Relaxed point defects in NiSi64 (R-3m)

Each is one defect in a periodic cell, named by the atoms that it adds and removes. Nearby atoms may have rearranged, and its site needn't be the most stable one. Unless it was free, the lattice is the bulk crystal's, which may come from another functional.

Ru in place of one Si atom (NiRuSi63, charge -2), loosely relaxed in r2SCAN:
65
Lattice="-7.7048 4.4484 6.3027 -7.7048 -4.4484 -6.3027 0 -8.8968 6.3027" pbc="T T T"
Si -7.676 -6.665 -3.61
Si -5.799 -3.31 -3.563
Si -9.648 -3.352 -3.538
Si -7.702 -4.452 -2.77
Si -7.744 -10.959 -0.399
Si -9.639 -7.774 -0.39
Si -5.779 -7.788 -0.406
Si -11.517 -4.562 -0.406
Si -7.692 -4.456 -0.407
Si -3.841 -4.463 -0.435
Si -9.665 -1.167 -0.393
Si -1.944 -1.177 -0.426
Si -5.765 -1.093 -0.377
Ru -13.258 -0.95 -0.24
Si -11.592 -2.388 0.308
Si -7.728 -8.817 0.426
Si -9.599 -5.592 0.404
Si -5.762 -5.563 0.381
Si -3.853 -2.25 0.404
Si -7.693 -2.225 0.396
Si -3.867 -8.904 2.733
Si -13.481 -5.576 2.74
Si -1.92 -5.559 2.735
Si -11.565 -2.26 2.708
Si -9.641 1.086 2.731
Si -11.589 -8.943 2.798
Si -7.711 -8.906 2.78
Si -9.632 -5.578 2.767
Si -5.779 -5.575 2.75
Si -3.85 -2.25 2.76
Si -7.7 -2.231 2.761
Si -5.772 1.143 2.79
Si -11.56 -6.696 3.544
Si -3.844 -6.68 3.534
Si -13.488 -3.345 3.535
Si -1.901 -3.331 3.536
Si -11.583 -0.018 3.497
Si -7.698 0 3.544
Si -3.861 -0.026 3.546
Si -9.636 -10.023 3.557
Si -5.778 -10.004 3.569
Si -7.704 -6.68 3.572
Si -5.782 -3.355 3.562
Si -9.625 -3.343 3.558
Si -11.582 -6.679 5.902
Si -7.72 -6.698 5.936
Si -3.862 -6.682 5.9
Si -5.796 -3.369 5.929
Si -9.618 -3.322 5.931
Si -7.676 0.062 5.907
Si -7.459 2.329 6.605
Si -9.663 -7.822 6.676
Si -5.78 -7.776 6.732
Si -1.956 -7.766 6.72
Si -13.581 -7.621 6.705
Si -3.856 -4.46 6.717
Si -11.554 -4.445 6.679
Si -9.602 -1.077 6.678
Si -5.78 -1.134 6.682
Si -7.713 -4.47 6.754
Si -7.675 -4.491 9.16
Si -9.666 -5.583 9.834
Si -7.707 -2.213 9.854
Si -5.761 -5.609 10.1
Ni -7.854 -4.318 12.096

Ru in place of one Si atom (NiRuSi63), relaxed in r2SCAN:
65
Lattice="-7.7048 4.4484 6.3027 -7.7048 -4.4484 -6.3027 0 -8.8968 6.3027" pbc="T T T"
Si -5.797 -3.344 -3.557
Si -7.697 -6.648 -3.536
Si -9.648 -3.331 -3.512
Si -7.713 -4.433 -2.732
Si -7.737 -11.047 -0.437
Si -9.608 -7.815 -0.366
Si -5.77 -7.784 -0.386
Si -11.525 -4.503 -0.377
Si -7.701 -4.453 -0.374
Si -3.855 -4.46 -0.394
Si -9.58 -1.1 -0.38
Si -5.752 -1.102 -0.378
Si -2.029 -1.12 -0.433
Ru -13.321 -1.227 -0.325
Si -7.678 -8.885 0.449
Si -9.608 -5.596 0.419
Si -5.775 -5.563 0.412
Si -11.413 -2.307 0.444
Si -7.664 -2.23 0.424
Si -3.866 -2.262 0.452
Si -3.881 -8.892 2.747
Si -1.944 -5.537 2.748
Si -11.568 -8.902 2.802
Si -7.704 -8.903 2.801
Si -9.628 -5.566 2.78
Si -5.784 -5.555 2.773
Si -13.479 -5.547 2.751
Si -11.551 -2.227 2.801
Si -7.697 -2.216 2.784
Si -3.854 -2.218 2.807
Si -9.646 1.104 2.753
Si -5.786 1.137 2.792
Si -3.856 -6.669 3.545
Si -9.635 -10.007 3.574
Si -5.778 -10.021 3.564
Si -11.564 -6.667 3.553
Si -7.702 -6.671 3.578
Si -13.491 -3.329 3.558
Si -9.611 -3.342 3.579
Si -5.78 -3.335 3.584
Si -1.918 -3.327 3.569
Si -11.574 0.01 3.551
Si -7.712 0.016 3.551
Si -3.863 0.012 3.576
Si -11.596 -6.698 5.905
Si -7.712 -6.669 5.94
Si -3.876 -6.657 5.906
Si -9.629 -3.338 5.941
Si -5.78 -3.327 5.942
Si -7.704 0.049 5.905
Si -13.499 -7.92 6.676
Si -9.648 -7.779 6.703
Si -5.782 -7.775 6.729
Si -1.978 -7.749 6.745
Si -11.564 -4.462 6.697
Si -7.699 -4.446 6.734
Si -3.855 -4.444 6.728
Si -9.623 -1.09 6.696
Si -5.783 -1.09 6.702
Si -7.623 2.309 6.694
Si -7.723 -4.441 9.114
Si -9.675 -5.566 9.829
Si -7.718 -2.182 9.823
Si -5.799 -5.542 9.971
Ni -7.856 -4.369 12.168

Ru in place of one Si atom (NiRuSi63, charge -1, atomic moments summing to 0.5 μB), loosely relaxed in r2SCAN:
65
Lattice="-7.7048 4.4484 6.3027 -7.7048 -4.4484 -6.3027 0 -8.8968 6.3027" pbc="T T T"
Si -7.686 -6.656 -3.584
Si -5.799 -3.324 -3.572
Si -9.644 -3.344 -3.535
Si -7.705 -4.443 -2.758
Si -7.731 -11.005 -0.417
Si -9.619 -7.798 -0.386
Si -5.774 -7.785 -0.405
Si -11.519 -4.538 -0.399
Si -7.697 -4.456 -0.398
Si -3.85 -4.462 -0.423
Si -1.992 -1.153 -0.43
Si -9.62 -1.137 -0.394
Si -5.759 -1.099 -0.386
Ru -13.291 -1.093 -0.292
Si -7.701 -8.85 0.431
Si -9.602 -5.601 0.403
Si -5.769 -5.563 0.391
Si -11.489 -2.361 0.376
Si -3.865 -2.259 0.425
Si -7.676 -2.229 0.404
Si -3.871 -8.897 2.735
Si -13.477 -5.563 2.74
Si -1.931 -5.55 2.734
Si -9.643 1.096 2.733
Si -11.576 -8.922 2.792
Si -7.706 -8.904 2.785
Si -9.627 -5.573 2.765
Si -5.78 -5.565 2.756
Si -11.555 -2.245 2.75
Si -7.696 -2.223 2.767
Si -3.851 -2.234 2.781
Si -5.779 1.139 2.782
Si -11.558 -6.681 3.543
Si -3.849 -6.674 3.535
Si -13.488 -3.337 3.537
Si -1.907 -3.331 3.545
Si -11.579 -0.003 3.514
Si -7.705 0.009 3.54
Si -9.634 -10.017 3.558
Si -5.776 -10.012 3.559
Si -7.701 -6.676 3.57
Si -9.615 -3.344 3.564
Si -5.78 -3.345 3.569
Si -3.861 -0.004 3.554
Si -11.588 -6.684 5.899
Si -7.715 -6.684 5.932
Si -3.865 -6.672 5.899
Si -9.621 -3.331 5.93
Si -5.786 -3.348 5.932
Si -7.692 0.052 5.899
Si -7.552 2.316 6.636
Si -13.546 -7.771 6.673
Si -9.656 -7.802 6.68
Si -5.781 -7.777 6.723
Si -1.958 -7.761 6.721
Si -7.705 -4.458 6.74
Si -3.853 -4.453 6.715
Si -11.558 -4.45 6.682
Si -9.614 -1.085 6.679
Si -5.782 -1.111 6.686
Si -7.7 -4.464 9.135
Si -9.67 -5.576 9.831
Si -7.71 -2.195 9.838
Si -5.779 -5.578 10.019
Ni -7.865 -4.349 12.055
